Relaxed crystal structures

Mn8Co15AuSn8 (F-43m), relaxed in r2SCAN:
{"group": "F-43m", "cell": {"a": 12.01}, "sites": [["Au", "4a", 0, 0, 0], ["Co", "4b", 0.5, 0.5, 0.5], ["Co", "4c", 0.25, 0.25, 0.25], ["Co", "4d", 0.75, 0.75, 0.75], ["Co", "24f", 0.2489, 0, 0], ["Co", "24g", 0.0008, 0.25, 0.25], ["Mn", "16e", 0.1299, 0.1299, 0.1299], ["Mn", "16e", 0.6239, 0.6239, 0.6239], ["Sn", "16e", 0.3758, 0.3758, 0.3758], ["Sn", "16e", 0.8699, 0.8699, 0.8699]]}
